Relaxed point defects in CdAgGaTe3 (C2221)

Each is one defect in a periodic cell, named by the atoms that it adds and removes. Nearby atoms may have rearranged, and its site needn't be the most stable one. Unless it was free, the lattice is the bulk crystal's, which may come from another functional.

One Ag vacancy (Ag11Cd12Ga12Te36), relaxed in r2SCAN+rVV10:
71
Lattice="0 0 -12.6568 9.2858 9.6642 0 18.5716 0 -12.6568" pbc="T T T"
Te 18.413 1.652 -23.873
Te 21.56 4.811 -23.856
Te 25.06 8.136 -23.734
Ga 17.132 3.191 -22.185
Te 15.596 1.638 -20.694
Te 18.568 4.732 -20.576
Te 21.57 8.087 -20.47
Ga 10.782 0 -18.985
Ag 17.057 0 -18.985
Cd 14.037 3.217 -18.988
Ga 20.026 3.206 -18.983
Ag 17.051 6.432 -18.985
Cd 23.323 6.447 -18.982
Te 12.284 1.577 -17.5
Te 21.55 4.794 -17.531
Te 18.567 1.698 -17.38
Te 18.581 8.142 -17.408
Te 15.594 4.798 -17.272
Te 24.882 8.026 -17.276
Ga 7.816 0 -15.822
Cd 13.918 0.081 -15.757
Ag 10.81 3.226 -15.82
Ga 17.067 3.196 -15.774
Cd 13.815 6.448 -15.829
Ag 20.118 6.453 -15.819
Te 15.593 8.081 -14.35
Te 9.286 1.522 -14.234
Te 15.774 1.528 -14.236
Te 18.589 4.748 -14.249
Te 12.274 4.853 -14.114
Te 21.583 8.094 -14.128
Cd 4.713 0 -12.657
Ga 10.781 0 -12.657
Ag 7.765 3.247 -12.658
Cd 14.087 3.161 -12.721
Ag 17.05 6.418 -12.655
Ga 10.717 6.458 -12.7
Ga 20.003 3.206 -12.613
Cd 23.373 6.503 -12.593
Te 12.297 1.571 -11.185
Te 12.226 8.03 -11.191
Te 9.303 4.916 -11.064
Te 18.572 8.142 -11.08
Te 6.307 1.583 -10.963
Te 15.579 4.792 -10.958
Ag 1.411 0.074 -9.588
Cd 23.204 9.583 -9.557
Ga 7.816 0 -9.492
Cd 4.529 3.216 -9.485
Ag 10.832 3.211 -9.495
Cd 13.815 6.447 -9.515
Ag 20.095 6.438 -9.494
Ga 7.781 6.468 -9.539
Te 6.309 4.866 -8.041
Te 15.584 8.081 -8.022
Te 9.296 1.523 -7.905
Te 9.281 7.966 -7.934
Te 2.931 1.616 -7.824
Te 12.264 4.87 -7.783
Cd 4.706 0 -6.328
Ag 7.765 3.232 -6.329
Ga 10.74 6.458 -6.331
Te 12.217 8.048 -4.833
Te 9.282 4.933 -4.738
Te 6.298 1.583 -4.635
Cd 4.529 3.217 -3.142
Ga 7.846 6.473 -3.128
Ag 10.697 9.59 -3.069
Te 6.293 4.872 -1.699
Te 2.94 1.634 -1.465
Te 9.127 8.013 -1.441
